Relaxed structures from a DFT study of the reaction Si2H6(g) → SiH3* + SiH3* (dissociative adsorption; SiH3 goes to the C atom and SiH3 to the Si atom) at an atom of a step's edge and a top atom bonded to it (bare Si and bare C) on otherwise H-covered 4H-SiC(000-1) with bilayer steps

They can include metastable forms and reference structures, such as a clean host or a free molecule. Learned potentials proposed many of the starting structures, and made any amorphous part.

A slab (C80H76Si82), relaxed in r2SCAN+rVV10 with the first 96 atoms held:
238
Lattice="12.2996 0 0 0 21.3035 0 0 0 25" pbc="T T F"
H 0 0 6
H 3.075 0 6
H 6.15 0 6
H 9.225 0 6
H 1.537 2.663 6
H 4.612 2.663 6
H 7.687 2.663 6
H 10.762 2.663 6
H 0 5.326 6
H 3.075 5.326 6
H 6.15 5.326 6
H 9.225 5.326 6
H 1.537 7.989 6
H 4.612 7.989 6
H 7.687 7.989 6
H 10.762 7.989 6
H 0 10.652 6
H 3.075 10.652 6
H 6.15 10.652 6
H 9.225 10.652 6
H 1.537 13.315 6
H 4.612 13.315 6
H 7.687 13.315 6
H 10.762 13.315 6
H 0 15.978 6
H 3.075 15.978 6
H 6.15 15.978 6
H 9.225 15.978 6
H 1.537 18.641 6
H 4.612 18.641 6
H 7.687 18.641 6
H 10.762 18.641 6
Si 0 0 7.49
Si 3.075 0 7.49
Si 6.15 0 7.49
Si 9.225 0 7.49
Si 1.537 2.663 7.49
Si 4.612 2.663 7.49
Si 7.687 2.663 7.49
Si 10.762 2.663 7.49
Si 0 5.326 7.49
Si 3.075 5.326 7.49
Si 6.15 5.326 7.49
Si 9.225 5.326 7.49
Si 1.537 7.989 7.49
Si 4.612 7.989 7.49
Si 7.687 7.989 7.49
Si 10.762 7.989 7.49
Si 0 10.652 7.49
Si 3.075 10.652 7.49
Si 6.15 10.652 7.49
Si 9.225 10.652 7.49
Si 1.537 13.315 7.49
Si 4.612 13.315 7.49
Si 7.687 13.315 7.49
Si 10.762 13.315 7.49
Si 0 15.978 7.49
Si 3.075 15.978 7.49
Si 6.15 15.978 7.49
Si 9.225 15.978 7.49
Si 1.537 18.641 7.49
Si 4.612 18.641 7.49
Si 7.687 18.641 7.49
Si 10.762 18.641 7.49
C 0 1.775 8.117
C 3.075 1.775 8.117
C 6.15 1.775 8.117
C 9.225 1.775 8.117
C 1.537 4.438 8.117
C 4.612 4.438 8.117
C 7.687 4.438 8.117
C 10.762 4.438 8.117
C 0 7.101 8.117
C 3.075 7.101 8.117
C 6.15 7.101 8.117
C 9.225 7.101 8.117
C 1.537 9.764 8.117
C 4.612 9.764 8.117
C 7.687 9.764 8.117
C 10.762 9.764 8.117
C 0 12.427 8.117
C 3.075 12.427 8.117
C 6.15 12.427 8.117
C 9.225 12.427 8.117
C 1.537 15.09 8.117
C 4.612 15.09 8.117
C 7.687 15.09 8.117
C 10.762 15.09 8.117
C 0 17.753 8.117
C 3.075 17.753 8.117
C 6.15 17.753 8.117
C 9.225 17.753 8.117
C 1.537 20.416 8.117
C 4.612 20.416 8.117
C 7.687 20.416 8.117
C 10.762 20.416 8.117
Si 0 1.779 10.002
Si 3.075 1.779 10.003
Si 6.15 1.78 10.003
Si 9.225 1.779 10.003
Si 1.538 4.441 9.999
Si 4.612 4.438 9.998
Si 7.689 4.44 9.995
Si 10.762 4.441 9.999
Si 0 7.104 10
Si 3.074 7.104 9.999
Si 6.152 7.099 10.001
Si 9.229 7.104 9.993
Si 1.535 9.763 9.999
Si 4.613 9.758 10.007
Si 7.685 9.757 10.008
Si 10.762 9.762 9.998
Si 3.074 12.422 9.999
Si 6.149 12.422 9.999
Si 9.224 12.422 9.998
Si 12.298 12.424 9.998
Si 1.537 15.09 10.007
Si 4.612 15.09 10.007
Si 7.687 15.089 10.008
Si 10.761 15.089 10.008
Si 0 17.747 10.014
Si 3.075 17.747 10.014
Si 6.15 17.747 10.014
Si 9.224 17.747 10.014
Si 1.538 20.422 9.986
Si 4.613 20.423 9.986
Si 7.687 20.423 9.986
Si 10.762 20.423 9.986
C 1.537 0.889 10.591
C 4.613 0.889 10.591
C 7.687 0.889 10.591
C 10.763 0.889 10.591
C 0 3.555 10.591
C 3.075 3.554 10.592
C 6.151 3.556 10.591
C 9.225 3.555 10.591
C 1.538 6.217 10.583
C 4.611 6.214 10.58
C 7.695 6.216 10.563
C 10.763 6.217 10.582
C -0.001 8.875 10.63
C 3.074 8.877 10.632
C 9.226 8.874 10.629
C 1.536 11.535 10.628
C 4.613 11.53 10.635
C 7.685 11.532 10.63
C 10.761 11.534 10.63
C -0.001 14.196 10.628
C 3.075 14.196 10.624
C 6.149 14.194 10.628
C 9.224 14.194 10.628
C 0 19.537 10.567
C 3.075 19.537 10.567
C 6.15 19.537 10.567
C 9.225 19.537 10.567
C 6.146 8.86 10.661
C 1.537 16.867 10.663
C 4.612 16.867 10.663
C 7.687 16.866 10.664
C 10.761 16.867 10.663
H 1.538 0.883 11.692
H 4.613 0.884 11.692
H 7.687 0.884 11.692
H 10.763 0.884 11.692
H 0 3.558 11.693
H 3.076 3.558 11.693
H 6.152 3.562 11.693
H 9.222 3.559 11.692
H 1.538 6.201 11.683
H 4.588 6.188 11.68
H 7.721 6.195 11.658
H 10.76 6.202 11.682
H 0 19.584 11.661
H 3.075 19.584 11.661
H 6.15 19.584 11.661
H 9.225 19.584 11.661
Si 3.067 8.878 12.51
Si 9.226 8.873 12.508
Si 12.298 8.87 12.51
Si 1.534 11.523 12.518
Si 4.61 11.52 12.527
Si 7.686 11.521 12.519
Si 10.761 11.519 12.52
Si 3.074 14.178 12.509
Si 6.148 14.176 12.516
Si 9.224 14.176 12.517
Si 12.298 14.176 12.516
Si 6.147 8.848 12.562
Si 1.536 16.845 12.564
Si 4.612 16.845 12.564
Si 7.686 16.844 12.565
Si 10.761 16.845 12.565
H 0.002 7.47 13.036
H 3.063 7.478 13.025
H 9.217 7.472 13.035
C 1.531 9.744 13.119
C 7.694 9.746 13.123
C 10.762 9.738 13.12
C 3.071 12.406 13.107
C 6.148 12.399 13.119
C 9.223 12.401 13.117
C 12.297 12.401 13.116
C 1.537 15.052 13.112
C 4.61 15.051 13.113
C 7.685 15.05 13.115
C 10.761 15.052 13.114
C 4.598 9.743 13.184
C -0.001 17.603 13.313
C 3.074 17.602 13.313
C 6.149 17.602 13.313
C 9.223 17.602 13.313
H -0.001 18.693 13.3
H 3.074 18.692 13.301
H 6.149 18.693 13.3
H 9.222 18.692 13.3
H 7.136 5.751 13.474
Si 6.194 6.833 13.859
H 4.867 6.185 14.039
H 1.521 9.744 14.218
H 10.761 9.737 14.219
H 7.723 9.754 14.221
H 0 12.408 14.217
H 3.061 12.431 14.205
H 6.157 12.414 14.219
H 9.222 12.407 14.217
H 1.541 15.038 14.213
H 4.607 15.037 14.213
H 7.686 15.038 14.216
H 10.761 15.04 14.215
H -0.001 17.303 14.369
H 3.074 17.302 14.369
H 6.148 17.302 14.37
H 9.224 17.303 14.37
Si 4.515 9.732 15.047
H 6.638 7.301 15.205
H 4.074 8.406 15.554
H 3.546 10.73 15.573
H 5.827 10.049 15.673

A slab (C80H76Si82), relaxed in r2SCAN+rVV10 with the first 96 atoms held:
238
Lattice="12.2996 0 0 0 21.3035 0 0 0 25" pbc="T T F"
H 0 0 6
H 3.075 0 6
H 6.15 0 6
H 9.225 0 6
H 1.537 2.663 6
H 4.612 2.663 6
H 7.687 2.663 6
H 10.762 2.663 6
H 0 5.326 6
H 3.075 5.326 6
H 6.15 5.326 6
H 9.225 5.326 6
H 1.537 7.989 6
H 4.612 7.989 6
H 7.687 7.989 6
H 10.762 7.989 6
H 0 10.652 6
H 3.075 10.652 6
H 6.15 10.652 6
H 9.225 10.652 6
H 1.537 13.315 6
H 4.612 13.315 6
H 7.687 13.315 6
H 10.762 13.315 6
H 0 15.978 6
H 3.075 15.978 6
H 6.15 15.978 6
H 9.225 15.978 6
H 1.537 18.641 6
H 4.612 18.641 6
H 7.687 18.641 6
H 10.762 18.641 6
Si 0 0 7.49
Si 3.075 0 7.49
Si 6.15 0 7.49
Si 9.225 0 7.49
Si 1.537 2.663 7.49
Si 4.612 2.663 7.49
Si 7.687 2.663 7.49
Si 10.762 2.663 7.49
Si 0 5.326 7.49
Si 3.075 5.326 7.49
Si 6.15 5.326 7.49
Si 9.225 5.326 7.49
Si 1.537 7.989 7.49
Si 4.612 7.989 7.49
Si 7.687 7.989 7.49
Si 10.762 7.989 7.49
Si 0 10.652 7.49
Si 3.075 10.652 7.49
Si 6.15 10.652 7.49
Si 9.225 10.652 7.49
Si 1.537 13.315 7.49
Si 4.612 13.315 7.49
Si 7.687 13.315 7.49
Si 10.762 13.315 7.49
Si 0 15.978 7.49
Si 3.075 15.978 7.49
Si 6.15 15.978 7.49
Si 9.225 15.978 7.49
Si 1.537 18.641 7.49
Si 4.612 18.641 7.49
Si 7.687 18.641 7.49
Si 10.762 18.641 7.49
C 0 1.775 8.117
C 3.075 1.775 8.117
C 6.15 1.775 8.117
C 9.225 1.775 8.117
C 1.537 4.438 8.117
C 4.612 4.438 8.117
C 7.687 4.438 8.117
C 10.762 4.438 8.117
C 0 7.101 8.117
C 3.075 7.101 8.117
C 6.15 7.101 8.117
C 9.225 7.101 8.117
C 1.537 9.764 8.117
C 4.612 9.764 8.117
C 7.687 9.764 8.117
C 10.762 9.764 8.117
C 0 12.427 8.117
C 3.075 12.427 8.117
C 6.15 12.427 8.117
C 9.225 12.427 8.117
C 1.537 15.09 8.117
C 4.612 15.09 8.117
C 7.687 15.09 8.117
C 10.762 15.09 8.117
C 0 17.753 8.117
C 3.075 17.753 8.117
C 6.15 17.753 8.117
C 9.225 17.753 8.117
C 1.537 20.416 8.117
C 4.612 20.416 8.117
C 7.687 20.416 8.117
C 10.762 20.416 8.117
Si 0 1.779 10.002
Si 3.075 1.779 10.003
Si 6.15 1.779 10.002
Si 9.225 1.779 10.003
Si 1.538 4.441 9.999
Si 4.612 4.437 9.998
Si 7.69 4.439 9.995
Si 10.763 4.441 9.999
Si 0.001 7.104 10
Si 3.074 7.105 10
Si 6.152 7.099 10.002
Si 9.23 7.105 9.992
Si 1.535 9.763 9.998
Si 4.613 9.758 10.007
Si 7.685 9.757 10.008
Si 10.762 9.762 9.999
Si 3.074 12.422 9.999
Si 6.149 12.422 9.999
Si 9.224 12.422 9.998
Si 12.298 12.424 9.998
Si 1.536 15.09 10.007
Si 4.612 15.09 10.007
Si 7.686 15.089 10.008
Si 10.761 15.09 10.008
Si -0.001 17.747 10.014
Si 3.075 17.747 10.014
Si 6.15 17.747 10.014
Si 9.224 17.747 10.014
Si 1.537 20.422 9.986
Si 4.613 20.423 9.986
Si 7.687 20.423 9.986
Si 10.762 20.423 9.986
C 1.538 0.889 10.591
C 4.613 0.889 10.591
C 7.687 0.889 10.591
C 10.763 0.889 10.591
C 0.001 3.555 10.591
C 3.075 3.554 10.592
C 6.151 3.556 10.59
C 9.226 3.554 10.591
C 1.538 6.217 10.583
C 4.611 6.213 10.582
C 7.698 6.217 10.563
C 10.763 6.217 10.582
C 0 8.875 10.63
C 3.073 8.878 10.632
C 9.226 8.874 10.629
C 1.535 11.535 10.627
C 4.613 11.53 10.636
C 7.685 11.532 10.629
C 10.761 11.533 10.63
C -0.001 14.196 10.628
C 3.075 14.196 10.623
C 6.149 14.194 10.628
C 9.223 14.194 10.628
C 0 19.537 10.567
C 3.075 19.537 10.567
C 6.15 19.537 10.567
C 9.225 19.537 10.567
C 6.147 8.86 10.661
C 1.537 16.867 10.663
C 4.612 16.867 10.663
C 7.687 16.866 10.664
C 10.761 16.867 10.663
H 1.538 0.883 11.692
H 4.613 0.884 11.692
H 7.687 0.884 11.692
H 10.763 0.884 11.692
H 0.001 3.558 11.693
H 3.076 3.558 11.693
H 6.151 3.56 11.691
H 9.223 3.559 11.693
H 1.538 6.201 11.683
H 4.588 6.187 11.682
H 7.725 6.194 11.657
H 10.76 6.202 11.682
H 0 19.584 11.661
H 3.075 19.584 11.661
H 6.15 19.584 11.661
H 9.225 19.584 11.661
Si 3.067 8.878 12.51
Si 9.223 8.873 12.507
Si 12.298 8.87 12.511
Si 1.532 11.524 12.516
Si 4.609 11.52 12.528
Si 7.686 11.522 12.518
Si 10.759 11.518 12.521
Si 3.073 14.178 12.509
Si 6.147 14.175 12.517
Si 9.223 14.176 12.517
Si 12.297 14.176 12.516
Si 6.148 8.849 12.563
Si 1.536 16.845 12.564
Si 4.611 16.844 12.565
Si 7.686 16.844 12.565
Si 10.761 16.845 12.565
H 0.004 7.47 13.037
H 3.063 7.477 13.021
H 9.205 7.469 13.031
C 1.532 9.745 13.119
C 7.693 9.748 13.121
C 10.76 9.736 13.12
C 3.069 12.406 13.106
C 6.147 12.399 13.12
C 9.223 12.401 13.116
C 12.296 12.401 13.116
C 1.536 15.052 13.112
C 4.609 15.051 13.113
C 7.685 15.05 13.115
C 10.76 15.053 13.114
C 4.598 9.742 13.182
H 6.739 5.574 13.283
C 3.073 17.602 13.313
C 6.148 17.602 13.313
C 9.223 17.602 13.313
C 12.298 17.603 13.313
H -0.001 18.693 13.3
H 3.074 18.692 13.3
H 6.148 18.692 13.3
H 9.221 18.693 13.3
Si 6.189 6.829 13.857
H 1.522 9.744 14.218
H 10.758 9.736 14.219
H 7.724 9.753 14.219
H 0 12.407 14.216
H 3.059 12.431 14.204
H 6.155 12.414 14.22
H 9.221 12.407 14.217
H 1.54 15.037 14.213
H 4.606 15.036 14.214
H 7.685 15.038 14.216
H 10.761 15.04 14.215
H 4.829 6.485 14.355
H -0.001 17.303 14.369
H 3.073 17.301 14.369
H 6.148 17.302 14.37
H 9.224 17.303 14.37
Si 4.516 9.729 15.048
H 7.017 7.147 15.055
H 3.678 8.608 15.549
H 3.93 10.98 15.601
H 5.862 9.594 15.667
